Relaxed structures from a DFT study of interstitial O near the interface of amorphous HfO2 on amorphous SiO2

They can include metastable forms and reference structures, such as a clean host or a free molecule. Learned potentials proposed many of the starting structures, and made any amorphous part.

A periodic cell (Hf40O151Si35, charge -2), relaxed in r2SCAN:
226
Lattice="11 0 0 0 11 0 0 0 24.3671" pbc="T T T"
O 9.381 5.417 0.035
O 7.032 3.656 0.055
Si 8.019 2.368 0.189
Hf 8.167 7.144 0.2
Hf 3.245 10.738 0.192
O 1.151 3.404 0.51
O 7.056 1.235 0.922
Hf 4.4 7.515 0.934
O 1.033 8.433 0.921
O 9.324 2.76 1.098
Hf 10.603 4.61 1.2
O 6.291 8.018 1.183
O 9.115 8.746 1.279
Hf 10.799 10.204 1.252
O 1.603 0.184 1.405
Hf 7.306 10.041 1.408
O 3.525 9.248 1.83
O 9.134 0.158 1.913
O 3.999 0.897 1.872
Hf 2.264 2.134 2.043
O 8.464 6.403 2.184
O 0.609 5.963 2.34
O 4.227 3.362 2.497
O 3.429 6.675 2.491
Hf 5.69 1.932 2.682
O 5.858 10.775 2.909
O 0.253 1.696 2.982
O 7.41 3.017 2.996
Hf 9.263 1.889 3.055
Hf 1.526 7.712 3.09
O 0.047 9.147 3.054
O 9.818 4.191 3.189
O 7.546 9.087 3.224
Hf 9.229 8.076 3.284
O 1.753 3.662 3.383
Hf 3.718 10.459 3.437
Hf 7.827 4.981 3.478
Hf 3.876 5.018 3.658
O 5.895 5.429 3.761
O 2.591 1.07 3.931
O 8.167 0.575 4.293
Hf 0.376 5.06 4.343
O 10.838 7.113 4.423
O 2.693 8.801 4.418
O 5.38 1.712 4.627
O 2.149 6.029 4.664
O 8.244 6.683 4.66
Hf 6.693 10.028 4.794
Hf 1.11 2.02 4.93
O 9.956 2.329 5.17
O 4.689 10.162 5.164
O 9.133 9.103 5.305
O 3.856 3.894 5.379
O 6.088 8.147 5.46
O 0.26 0.188 5.611
O 7.609 4.396 5.578
O 4.406 6.309 5.636
O 1.226 3.871 5.823
Hf 6.463 6.215 5.854
Hf 9.165 0.328 6.007
O 10.145 5.31 6.068
Hf 4.054 8.378 6.072
Hf 9.699 7.352 6.197
Hf 4.431 2.174 6.294
O 2.407 1.627 6.607
Hf 9.132 3.596 6.617
Hf 2.717 5.183 6.585
O 7.252 10.657 6.655
O 8.359 1.81 7.146
O 0.405 8.067 7.128
Hf 0.801 10.098 7.14
O 7.997 6.832 7.204
O 2.741 9.705 7.326
O 4.851 0.539 7.518
O 3.128 7.033 7.5
O 5.873 2.859 7.593
O 9.791 10.313 7.722
O 5.04 8.738 7.873
O 10.978 3.05 8.029
O 3.37 3.697 7.973
O 1.21 5.527 8.054
O 5.803 5.742 8.075
Hf 6.748 0.952 8.182
Hf 1.818 2.238 8.462
O 0.872 0.442 8.643
O 8.773 4.207 8.552
Hf 1.612 7.441 8.767
Hf 3.986 10.327 8.912
Hf 7.776 6.011 9.021
Hf 5.074 3.982 9.223
Hf 10.81 4.631 9.263
O 9.757 6.468 9.349
Hf 4.852 7.366 9.308
O 3.295 1.262 9.498
O 8.403 1.086 9.629
O 0.384 8.953 9.626
O 6.068 10.426 9.571
O 3.144 8.492 9.672
Hf 10.086 10.77 9.687
O 6.882 7.57 9.844
O 3.794 5.767 9.932
O 5.936 2.175 10.051
O 6.825 4.595 10.22
O 1.375 3.546 10.282
Hf 7.966 2.89 10.531
O 1.067 6.301 10.529
O 9.023 9.248 10.634
O 9.825 3.687 10.922
Hf 10.406 7.685 10.928
O 3.968 3.619 11.017
Hf 7.022 9.348 10.965
O 10.818 0.896 11.101
O 5.094 8.313 11.296
O 3.875 10.575 11.265
Hf 4.201 1.65 11.363
Hf 2.583 5.063 11.426
Hf 0.269 2.595 11.868
O 9.014 6.627 11.989
Si 4.163 9.296 12.198
O 7.314 10.866 12.168
O 2.364 1.852 12.325
O 7.839 2.417 12.408
O 0.329 8.027 12.615
O 5.415 1.556 12.912
Si 6.982 1.181 13.029
O 1.037 4.346 12.952
O 3.485 5.905 12.99
O 7.268 8.209 12.995
O 2.918 8.69 13.031
Si 8.411 7.085 13.386
O 5.2 9.739 13.407
Si 1.842 1.425 13.826
O 0.318 1.916 13.768
O 1.945 10.854 14.034
Si 6.161 8.681 14.143
O 9.654 4.163 14.25
O 7.73 5.9 14.247
Si 0.057 7.666 14.15
Si 4.331 6.042 14.345
Si 0.249 4.586 14.385
O 5.362 7.313 14.41
O 9.456 7.855 14.375
Si 2.321 9.353 14.396
O 7.441 0.923 14.566
O 5.094 4.618 14.575
O 0.412 6.172 14.6
O 2.801 2.17 14.875
O 1.012 8.639 15.008
Si 8.435 4.755 15.159
O 7.046 9.395 15.3
O 3.45 9.338 15.553
O 7.245 3.797 15.739
O 3.48 6.282 15.724
Si 7.69 10.86 15.733
O 0.738 3.934 15.781
Si 5.627 3.914 15.94
O 9.247 10.922 16.221
O 4.957 2.465 16.252
Si 3.402 2.023 16.363
O 9.198 5.391 16.433
O 0.32 1.491 16.799
O 3.109 0.542 16.91
Si 3.415 9.975 17.036
O 6.898 0.284 17.066
Si 0.907 2.999 17.081
O 5.109 4.839 17.187
Si 4.225 6.212 17.17
O 2.511 2.964 17.342
Si 10.041 0.693 17.424
O 5.319 7.38 17.429
O 4.822 9.893 17.737
O 2.426 9.094 17.948
Si 8.952 5.713 17.99
O 7.627 6.56 18.125
O 9.172 1.841 18.206
Si 6.238 10.388 18.217
O 3.113 6.472 18.311
O 0.164 3.519 18.432
O 10.205 6.546 18.547
Si 6.455 7.515 18.583
O 7.044 9.026 18.57
O 10.458 10.639 18.575
O 8.711 4.351 18.811
Si 2.661 7.886 19.012
Si 9.71 3.118 19.066
O 6.088 0.292 19.513
O 1.268 7.623 19.693
Si 10.731 7.288 19.873
O 5.927 7.05 20.041
O 3.72 8.348 20.145
Si 10.039 10.275 20.116
O 9.934 8.661 20.166
O 8.56 10.843 20.45
Si 7.125 0.53 20.715
O 9.738 2.875 20.673
O 7.277 2.122 20.816
Si 4.762 7.526 21.086
O 0.128 10.936 21.101
O 10.627 6.304 21.16
Si 8.434 2.871 21.658
O 3.963 6.278 21.731
O 7.886 4.341 22.006
O 6.415 10.966 22.026
O 5.459 8.497 22.175
O 0.759 8.366 22.532
Si 0.716 0.33 22.575
O 0.962 1.982 22.588
O 5.285 4.208 22.576
Si 10.746 7.04 22.601
O 2.671 4.093 22.731
Si 3.959 5.099 22.88
O 2.182 10.711 22.895
O 9.334 7.578 23.04
Si 6.149 9.717 22.994
O 8.61 2.046 23.057
Si 6.746 4.633 23.139
Si 1.955 2.865 23.515
O 6.74 6.165 23.563
O 0.835 6.34 23.705
O 10.701 10.863 23.738
O 3.13 8.253 23.845
O 7.502 9.355 23.79
Si 1.568 7.868 23.86
O 5.18 10.235 24.193
O 3.015 1.91 24.299
O 4.045 5.772 24.336

A periodic cell (Hf40O151Si35), relaxed in r2SCAN:
226
Lattice="11 0 0 0 11 0 0 0 24.3671" pbc="T T T"
O 7.062 3.755 0.054
Hf 8.032 7.394 0.149
Si 7.981 2.412 0.181
Hf 3.376 10.837 0.198
O 0.921 8.926 0.467
O 1.246 3.29 0.571
O 6.986 1.319 0.908
Hf 4.257 7.621 0.908
O 9.302 2.824 1.08
O 1.43 7.68 1.054
O 1.68 0.363 1.223
Hf 10.603 4.601 1.152
O 6.19 8.027 1.168
O 9.014 8.771 1.386
O 8.745 5.9 1.537
Hf 7.228 10.112 1.454
Hf 10.812 10.601 1.505
O 3.512 9.379 1.802
O 4.019 0.947 1.852
O 8.933 0.208 1.982
Hf 2.29 2.154 2.073
O 0.707 5.686 2.363
O 4.136 3.405 2.537
O 3.511 6.72 2.542
Hf 5.653 1.979 2.705
O 0.079 1.287 2.871
O 0.188 9.149 2.918
O 5.842 10.825 2.93
O 7.357 3.055 2.973
Hf 9.187 1.92 3.145
Hf 7.918 5.008 3.24
Hf 1.606 7.587 3.177
O 9.789 4.102 3.253
O 7.505 9.12 3.272
Hf 9.316 8.287 3.367
O 1.455 3.36 3.456
Hf 3.732 10.46 3.485
Hf 4.038 5.117 3.713
O 6.002 5.508 3.677
O 2.522 0.989 3.89
O 10.886 7.083 4.34
O 8.147 0.612 4.375
Hf 0.395 4.937 4.355
O 8.345 6.687 4.372
O 2.766 8.769 4.398
O 5.341 1.708 4.632
O 2.188 5.939 4.62
Hf 6.671 10.08 4.842
Hf 1.135 1.929 5.026
O 10.014 2.3 5.172
O 4.686 10.177 5.213
O 3.885 3.878 5.341
O 9.267 9.114 5.265
O 6.14 8.159 5.45
O 7.668 4.425 5.474
O 4.479 6.282 5.587
O 0.287 0.12 5.698
Hf 6.545 6.213 5.746
O 1.282 3.832 5.861
O 10.191 5.295 6.046
Hf 9.202 0.31 6.07
Hf 4.106 8.365 6.105
Hf 9.817 7.297 6.17
Hf 4.459 2.2 6.352
O 2.44 1.61 6.621
Hf 9.108 3.596 6.597
Hf 2.751 5.14 6.594
O 7.295 10.627 6.694
O 8.384 1.81 7.149
O 8.069 6.816 7.079
O 0.45 8.009 7.107
O 2.767 9.704 7.338
Hf 0.811 10.046 7.263
O 3.139 7.019 7.437
O 4.891 0.548 7.534
O 5.935 2.876 7.594
O 9.781 10.292 7.766
O 3.431 3.664 7.945
O 5.074 8.73 7.876
O 10.987 3.033 8.014
O 5.851 5.764 8.038
O 1.263 5.482 8.051
Hf 6.774 0.958 8.22
Hf 1.827 2.238 8.5
O 8.791 4.231 8.499
O 0.869 0.462 8.696
Hf 1.671 7.394 8.788
Hf 4.023 10.322 8.934
Hf 7.803 6.035 8.953
Hf 5.118 3.997 9.234
Hf 10.822 4.616 9.246
O 9.794 6.474 9.285
Hf 4.905 7.359 9.322
O 3.319 1.253 9.494
O 8.433 1.119 9.645
O 0.427 8.932 9.556
O 6.097 10.429 9.585
O 3.186 8.468 9.658
Hf 10.075 10.807 9.735
O 6.937 7.59 9.809
O 3.811 5.765 9.902
O 5.965 2.192 10.047
O 6.868 4.631 10.192
O 1.39 3.522 10.269
O 1.087 6.273 10.513
Hf 7.973 2.914 10.568
O 9.06 9.259 10.649
O 9.841 3.691 10.902
Hf 10.421 7.679 10.898
O 3.995 3.623 11.001
Hf 7.052 9.344 10.994
O 10.824 0.886 11.159
O 3.892 10.563 11.25
O 5.125 8.308 11.286
Hf 4.198 1.649 11.375
Hf 2.6 5.053 11.437
Hf 0.277 2.604 11.894
O 9.006 6.638 11.93
Si 4.183 9.287 12.195
O 7.347 10.887 12.155
O 2.374 1.873 12.326
O 7.839 2.44 12.433
O 0.354 7.972 12.578
O 5.424 1.546 12.901
Si 6.993 1.184 13.039
O 1.048 4.349 12.954
O 3.498 5.901 12.981
O 7.274 8.209 12.986
O 2.936 8.68 13.023
Si 8.416 7.068 13.346
O 5.222 9.736 13.395
Si 1.864 1.431 13.835
O 0.337 1.916 13.781
O 1.999 10.861 14.007
Si 0.07 7.648 14.124
Si 6.169 8.67 14.148
O 7.73 5.88 14.195
O 9.663 4.169 14.251
O 9.467 7.829 14.328
Si 0.259 4.586 14.4
Si 4.329 6.04 14.352
O 5.364 7.308 14.403
Si 2.328 9.352 14.382
O 7.441 0.916 14.571
O 5.083 4.616 14.588
O 0.441 6.169 14.612
O 2.815 2.185 14.881
O 0.994 8.663 14.963
Si 8.429 4.763 15.148
O 7.043 9.386 15.307
O 3.425 9.312 15.569
O 7.239 3.817 15.749
O 3.465 6.289 15.722
O 0.731 3.917 15.793
Si 7.654 10.86 15.751
Si 5.619 3.923 15.96
O 4.956 2.472 16.275
O 9.198 10.917 16.274
Si 3.404 2.023 16.374
O 9.18 5.431 16.415
O 0.3 1.472 16.834
O 3.098 0.535 16.895
O 6.804 0.3 17.045
Si 3.357 9.963 17.046
Si 0.899 2.983 17.095
O 5.083 4.849 17.201
Si 4.207 6.228 17.172
O 2.502 2.948 17.358
O 5.316 7.386 17.397
Si 10.011 0.69 17.455
O 4.747 9.853 17.781
Si 8.946 5.743 17.974
O 2.34 9.108 17.966
O 7.623 6.588 18.142
O 9.149 1.845 18.234
Si 6.161 10.405 18.203
O 3.104 6.516 18.325
O 0.159 3.515 18.445
O 10.193 6.588 18.534
Si 6.444 7.553 18.547
O 7.02 9.07 18.538
O 10.409 10.628 18.619
O 8.714 4.378 18.798
Si 2.6 7.905 19.032
Si 9.697 3.138 19.062
O 5.968 0.317 19.5
O 1.23 7.607 19.77
Si 10.681 7.258 19.91
O 5.902 7.128 20.017
Si 9.894 10.245 20.113
O 3.65 8.411 20.176
O 9.897 8.638 20.253
O 8.405 10.79 20.388
Si 7.025 0.564 20.674
O 9.708 2.89 20.677
O 7.234 2.147 20.782
O 10.479 6.2 21.128
Si 4.747 7.593 21.055
O 10.853 10.959 21.211
Si 8.388 2.89 21.628
O 3.956 6.328 21.685
O 6.365 0.034 22.034
O 7.845 4.364 21.986
O 5.457 8.556 22.168
O 0.978 1.925 22.614
O 5.223 4.266 22.634
O 1.055 7.553 22.605
Si 0.412 0.391 22.654
O 2.601 4.158 22.747
Si 10.688 6.602 22.687
Si 3.893 5.178 22.845
O 1.749 10.355 22.868
O 8.556 2.081 23.044
Si 6.164 9.768 22.982
Si 6.711 4.675 23.115
O 9.473 7.486 23.204
Si 1.719 8.761 23.378
Si 2 2.846 23.498
O 6.806 6.21 23.506
O 10.811 5.349 23.712
O 3.284 8.717 23.733
O 7.525 9.356 23.76
O 10.494 0.047 23.91
O 3.163 1.851 24.033
O 3.932 5.944 24.257
O 5.327 10.334 24.271

A periodic cell (Hf40O151Si35), relaxed in r2SCAN:
226
Lattice="11 0 0 0 11 0 0 0 24.3671" pbc="T T T"
O 7.06 3.755 0.054
Hf 8.031 7.395 0.149
Si 7.98 2.413 0.181
Hf 3.375 10.838 0.198
O 0.92 8.926 0.467
O 1.244 3.29 0.572
O 6.984 1.319 0.909
Hf 4.255 7.622 0.908
O 9.3 2.825 1.08
O 1.432 7.681 1.054
O 1.679 0.363 1.223
Hf 10.601 4.602 1.153
O 6.188 8.028 1.168
O 9.013 8.771 1.386
O 8.743 5.901 1.537
Hf 7.227 10.113 1.455
Hf 10.811 10.602 1.506
O 3.513 9.381 1.803
O 4.018 0.949 1.853
O 8.932 0.209 1.982
Hf 2.288 2.155 2.073
O 0.704 5.687 2.364
O 4.135 3.407 2.537
O 3.509 6.72 2.543
Hf 5.651 1.98 2.706
O 0.078 1.288 2.87
O 0.187 9.149 2.919
O 5.841 10.826 2.931
O 7.355 3.056 2.973
Hf 9.186 1.921 3.145
Hf 7.917 5.009 3.241
Hf 1.605 7.588 3.178
O 9.788 4.103 3.253
O 7.504 9.121 3.273
Hf 9.315 8.287 3.368
O 1.454 3.361 3.456
Hf 3.732 10.461 3.485
Hf 4.036 5.118 3.713
O 6 5.509 3.677
O 2.521 0.99 3.89
O 10.885 7.084 4.341
O 8.146 0.613 4.375
Hf 0.393 4.938 4.355
O 8.344 6.687 4.372
O 2.765 8.77 4.398
O 5.34 1.709 4.633
O 2.187 5.941 4.621
Hf 6.67 10.081 4.843
Hf 1.134 1.93 5.027
O 10.013 2.301 5.172
O 4.685 10.178 5.214
O 3.884 3.879 5.341
O 9.266 9.115 5.266
O 7.666 4.426 5.474
O 6.139 8.161 5.45
O 4.478 6.284 5.587
O 0.287 0.121 5.698
Hf 6.544 6.214 5.746
O 1.281 3.834 5.861
O 10.19 5.296 6.047
Hf 9.201 0.311 6.07
Hf 4.105 8.366 6.106
Hf 9.816 7.298 6.171
Hf 4.459 2.201 6.353
O 2.439 1.611 6.621
Hf 9.107 3.597 6.598
Hf 2.75 5.141 6.595
O 7.294 10.628 6.695
O 8.383 1.811 7.149
O 8.068 6.816 7.079
O 0.45 8.01 7.108
O 2.766 9.705 7.338
Hf 0.81 10.047 7.263
O 3.139 7.019 7.438
O 4.89 0.549 7.535
O 5.934 2.877 7.595
O 9.78 10.293 7.767
O 3.431 3.666 7.946
O 5.073 8.732 7.877
O 10.987 3.034 8.015
O 5.85 5.765 8.039
O 1.262 5.483 8.051
Hf 6.774 0.959 8.221
Hf 1.826 2.239 8.501
O 8.791 4.232 8.499
O 0.868 0.463 8.697
Hf 1.67 7.395 8.788
Hf 4.022 10.323 8.935
Hf 7.802 6.036 8.953
Hf 5.118 3.998 9.235
Hf 10.821 4.617 9.246
O 9.794 6.476 9.284
Hf 4.904 7.36 9.322
O 3.318 1.254 9.495
O 8.432 1.12 9.646
O 0.426 8.933 9.557
O 6.096 10.43 9.586
O 3.185 8.469 9.658
Hf 10.074 10.808 9.735
O 6.936 7.591 9.809
O 3.811 5.767 9.903
O 5.965 2.193 10.048
O 6.867 4.632 10.193
O 1.39 3.523 10.27
O 1.086 6.274 10.513
Hf 7.972 2.915 10.569
O 9.059 9.26 10.649
O 9.841 3.693 10.903
Hf 10.42 7.679 10.897
O 3.994 3.624 11.002
Hf 7.051 9.345 10.995
O 10.823 0.887 11.159
O 5.124 8.309 11.286
O 3.892 10.565 11.251
Hf 4.198 1.65 11.376
Hf 2.6 5.054 11.438
Hf 0.277 2.605 11.894
O 9.004 6.638 11.928
Si 4.182 9.288 12.195
O 7.346 10.887 12.156
O 2.374 1.875 12.326
O 7.838 2.44 12.433
O 0.353 7.97 12.578
O 5.423 1.547 12.902
Si 6.992 1.185 13.04
O 1.047 4.35 12.956
O 3.497 5.901 12.983
O 7.273 8.209 12.986
O 2.934 8.681 13.021
Si 8.414 7.067 13.345
O 5.221 9.736 13.396
Si 1.864 1.432 13.836
O 0.336 1.917 13.781
O 1.999 10.862 14.007
Si 0.068 7.648 14.124
Si 6.168 8.671 14.148
O 7.728 5.879 14.193
O 9.663 4.17 14.252
O 9.465 7.827 14.328
Si 0.259 4.587 14.402
Si 4.328 6.04 14.354
O 5.363 7.308 14.404
Si 2.326 9.352 14.381
O 7.441 0.917 14.572
O 5.083 4.616 14.59
O 0.442 6.17 14.615
O 2.814 2.187 14.881
O 0.991 8.665 14.962
Si 8.428 4.764 15.148
O 7.043 9.386 15.307
O 3.422 9.311 15.568
O 3.465 6.289 15.724
O 7.239 3.818 15.751
O 0.73 3.917 15.795
Si 7.656 10.86 15.751
Si 5.619 3.923 15.961
O 4.957 2.471 16.275
O 9.2 10.917 16.273
Si 3.404 2.023 16.374
O 9.177 5.436 16.414
O 0.301 1.472 16.835
O 3.098 0.534 16.894
O 6.808 0.3 17.047
Si 3.357 9.962 17.044
Si 0.9 2.983 17.097
O 5.082 4.848 17.203
Si 4.206 6.227 17.174
O 2.502 2.947 17.359
O 5.317 7.385 17.4
Si 10.012 0.69 17.455
O 4.749 9.853 17.775
Si 8.947 5.744 17.975
O 2.341 9.109 17.966
O 7.625 6.59 18.149
O 9.149 1.845 18.233
Si 6.161 10.405 18.203
O 3.104 6.516 18.327
O 0.16 3.514 18.446
O 10.196 6.587 18.534
O 7.018 9.07 18.542
Si 6.444 7.553 18.551
O 10.408 10.628 18.619
O 8.714 4.377 18.796
Si 2.6 7.906 19.033
Si 9.697 3.137 19.061
O 5.965 0.317 19.499
O 1.229 7.611 19.771
Si 10.681 7.259 19.911
O 5.901 7.126 20.02
Si 9.892 10.245 20.113
O 3.651 8.412 20.177
O 9.894 8.638 20.252
O 8.403 10.79 20.387
Si 7.022 0.564 20.672
O 9.706 2.889 20.677
O 7.231 2.147 20.781
O 10.479 6.2 21.128
Si 4.745 7.593 21.057
O 10.85 10.959 21.212
Si 8.386 2.889 21.628
O 3.952 6.329 21.687
O 6.363 0.034 22.033
O 7.843 4.364 21.986
O 5.456 8.555 22.17
O 0.976 1.925 22.614
O 5.221 4.267 22.634
O 1.054 7.554 22.606
Si 0.411 0.391 22.655
O 2.599 4.158 22.747
Si 10.688 6.603 22.688
Si 3.891 5.179 22.846
O 1.748 10.356 22.868
O 8.554 2.081 23.044
Si 6.163 9.768 22.983
Si 6.71 4.675 23.114
O 9.472 7.487 23.204
Si 1.718 8.762 23.379
Si 1.997 2.847 23.499
O 6.804 6.21 23.506
O 10.81 5.351 23.713
O 3.283 8.719 23.733
O 7.524 9.357 23.76
O 10.493 0.046 23.911
O 3.161 1.851 24.034
O 3.93 5.945 24.258
O 5.327 10.336 24.272

A periodic cell (Hf40O151Si35), relaxed in r2SCAN:
226
Lattice="11 0 0 0 11 0 0 0 24.3671" pbc="T T T"
O 7.162 3.771 0.118
Si 8.06 2.409 0.208
O 9.611 5.495 0.164
Hf 8.166 7.364 0.174
Hf 3.394 10.759 0.21
O 1.382 3.226 0.495
O 0.892 8.743 0.599
O 7.045 1.317 0.921
Hf 4.382 7.597 0.922
O 9.395 2.746 1.113
O 6.275 8.063 1.147
O 1.702 0.304 1.25
Hf 10.868 4.389 1.326
O 9.121 8.844 1.313
Hf 7.279 10.108 1.425
Hf 10.834 10.425 1.427
O 4.048 0.917 1.86
O 3.55 9.314 1.87
O 9.003 0.179 1.976
Hf 2.316 2.091 2.089
O 8.456 6.429 2.066
O 0.712 5.898 2.275
O 4.15 3.389 2.536
O 3.46 6.727 2.5
Hf 5.692 1.978 2.713
O 0.151 1.32 2.938
O 5.886 10.813 2.939
O 7.404 3.046 3.009
O 0.141 9.085 2.994
Hf 9.21 1.863 3.119
O 9.824 4.191 3.176
Hf 1.595 7.643 3.226
O 7.527 9.068 3.214
O 1.39 3.489 3.269
Hf 9.247 8.098 3.258
Hf 7.873 5.026 3.414
Hf 3.783 10.475 3.499
Hf 4.005 5.113 3.699
O 5.954 5.494 3.722
O 2.57 1.041 3.917
O 8.148 0.575 4.356
Hf 0.366 5.008 4.384
O 10.869 7.077 4.388
O 2.751 8.794 4.447
O 5.316 1.717 4.622
O 2.166 5.989 4.614
O 8.299 6.67 4.611
Hf 6.736 9.992 4.826
Hf 1.079 1.934 4.963
O 9.978 2.327 5.149
O 4.741 10.149 5.204
O 3.844 3.877 5.32
O 9.156 9.086 5.264
O 7.628 4.4 5.544
O 6.127 8.115 5.485
O 4.439 6.273 5.615
O 0.265 0.141 5.675
O 1.27 3.837 5.776
Hf 6.515 6.189 5.884
Hf 9.177 0.29 6.06
O 10.162 5.291 6.067
Hf 4.104 8.364 6.122
Hf 9.729 7.34 6.188
Hf 4.422 2.191 6.335
O 2.393 1.619 6.601
Hf 9.117 3.583 6.634
Hf 2.745 5.149 6.595
O 7.275 10.617 6.691
O 8.373 1.794 7.146
O 0.433 8.025 7.1
O 8.04 6.828 7.192
Hf 0.808 10.054 7.227
O 2.76 9.701 7.34
O 4.858 0.54 7.523
O 3.139 7.014 7.465
O 5.898 2.864 7.585
O 9.78 10.267 7.748
O 3.407 3.667 7.932
O 5.064 8.724 7.895
O 10.979 3.049 7.985
O 1.244 5.486 8.034
O 5.845 5.747 8.056
Hf 6.747 0.948 8.202
Hf 1.81 2.224 8.486
O 8.774 4.21 8.539
O 0.847 0.457 8.676
Hf 1.64 7.402 8.771
Hf 4.005 10.319 8.94
Hf 7.805 6.025 9.037
Hf 5.1 3.981 9.236
Hf 10.82 4.614 9.253
O 9.795 6.463 9.312
Hf 4.876 7.356 9.343
O 3.301 1.252 9.492
O 8.414 1.097 9.631
O 0.41 8.937 9.569
O 6.074 10.43 9.584
O 3.16 8.466 9.665
Hf 10.062 10.789 9.717
O 6.904 7.58 9.843
O 3.809 5.747 9.909
O 5.95 2.18 10.041
O 6.838 4.609 10.219
O 1.378 3.515 10.258
O 1.085 6.273 10.509
Hf 7.968 2.897 10.551
O 9.041 9.249 10.641
O 9.836 3.681 10.903
Hf 10.424 7.685 10.908
O 3.976 3.611 11.006
Hf 7.035 9.349 10.992
O 10.81 0.877 11.14
O 5.102 8.312 11.297
O 3.873 10.563 11.258
Hf 4.191 1.642 11.377
Hf 2.591 5.05 11.441
Hf 0.27 2.588 11.884
O 8.998 6.638 11.924
Si 4.168 9.291 12.208
O 7.336 10.888 12.153
O 2.362 1.853 12.325
O 7.837 2.437 12.42
O 0.347 7.992 12.589
O 5.419 1.552 12.902
O 1.051 4.341 12.94
Si 6.989 1.189 13.034
O 3.49 5.909 12.981
O 7.273 8.216 12.983
O 2.928 8.685 13.043
Si 8.409 7.069 13.341
O 5.217 9.743 13.4
Si 1.85 1.425 13.837
O 0.325 1.916 13.777
O 1.97 10.856 14.031
Si 0.064 7.65 14.131
Si 6.17 8.679 14.146
O 9.664 4.163 14.222
O 7.722 5.872 14.176
Si 4.33 6.047 14.347
O 9.46 7.821 14.332
Si 0.258 4.582 14.381
O 5.368 7.314 14.399
Si 2.321 9.352 14.404
O 7.45 0.924 14.561
O 5.081 4.62 14.574
O 0.439 6.165 14.591
O 2.808 2.182 14.875
O 0.994 8.649 14.986
Si 8.425 4.747 15.117
O 7.048 9.395 15.303
O 3.432 9.326 15.579
O 7.24 3.796 15.714
O 3.483 6.3 15.726
Si 7.663 10.87 15.743
O 0.731 3.928 15.779
Si 5.625 3.924 15.939
O 4.955 2.479 16.262
O 9.206 10.928 16.269
Si 3.404 2.032 16.367
O 9.172 5.409 16.387
O 0.305 1.493 16.814
O 3.105 0.549 16.905
O 6.814 0.319 17.033
Si 0.905 3.001 17.084
Si 3.38 9.98 17.055
O 5.118 4.86 17.185
Si 4.239 6.237 17.168
O 2.507 2.967 17.346
Si 10.02 0.712 17.442
O 5.346 7.399 17.403
O 4.769 9.88 17.794
Si 8.966 5.746 17.942
O 2.376 9.116 17.977
O 7.671 6.627 18.132
O 9.155 1.867 18.222
Si 6.188 10.431 18.205
O 3.138 6.516 18.324
O 0.169 3.529 18.436
O 10.248 6.58 18.448
Si 6.48 7.574 18.547
O 7.046 9.095 18.538
O 10.443 10.665 18.607
O 8.733 4.401 18.799
Si 2.643 7.907 19.032
Si 9.709 3.152 19.057
O 6.026 0.349 19.499
O 1.258 7.622 19.746
Si 10.71 7.278 19.815
O 5.953 7.142 20.02
Si 9.94 10.25 20.095
O 3.687 8.386 20.185
O 9.898 8.636 20.156
O 8.47 10.827 20.408
Si 7.07 0.57 20.69
O 9.73 2.897 20.671
O 7.258 2.155 20.831
O 10.513 6.229 21.05
Si 4.785 7.569 21.062
O 10.948 10.873 21.2
Si 8.428 2.901 21.651
O 4.029 6.279 21.681
O 7.912 4.381 22.024
O 6.397 10.992 22.023
O 5.46 8.525 22.2
O 1.073 1.856 22.562
Si 10.701 6.729 22.568
O 1.133 7.513 22.627
Si 0.484 0.325 22.65
O 2.703 4.099 22.722
O 5.317 4.248 22.695
Si 3.976 5.149 22.86
Si 6.201 9.735 22.985
O 1.788 10.277 22.958
O 8.614 2.094 23.063
O 9.511 7.609 23.089
Si 6.799 4.686 23.176
Si 2.13 2.749 23.424
O 10.771 5.346 23.592
O 6.855 6.224 23.567
Si 1.667 8.693 23.578
O 7.568 9.337 23.75
O 10.515 0.058 23.883
O 3.268 8.621 23.851
O 3.263 1.732 23.953
O 3.97 5.921 24.272
O 5.351 10.306 24.268
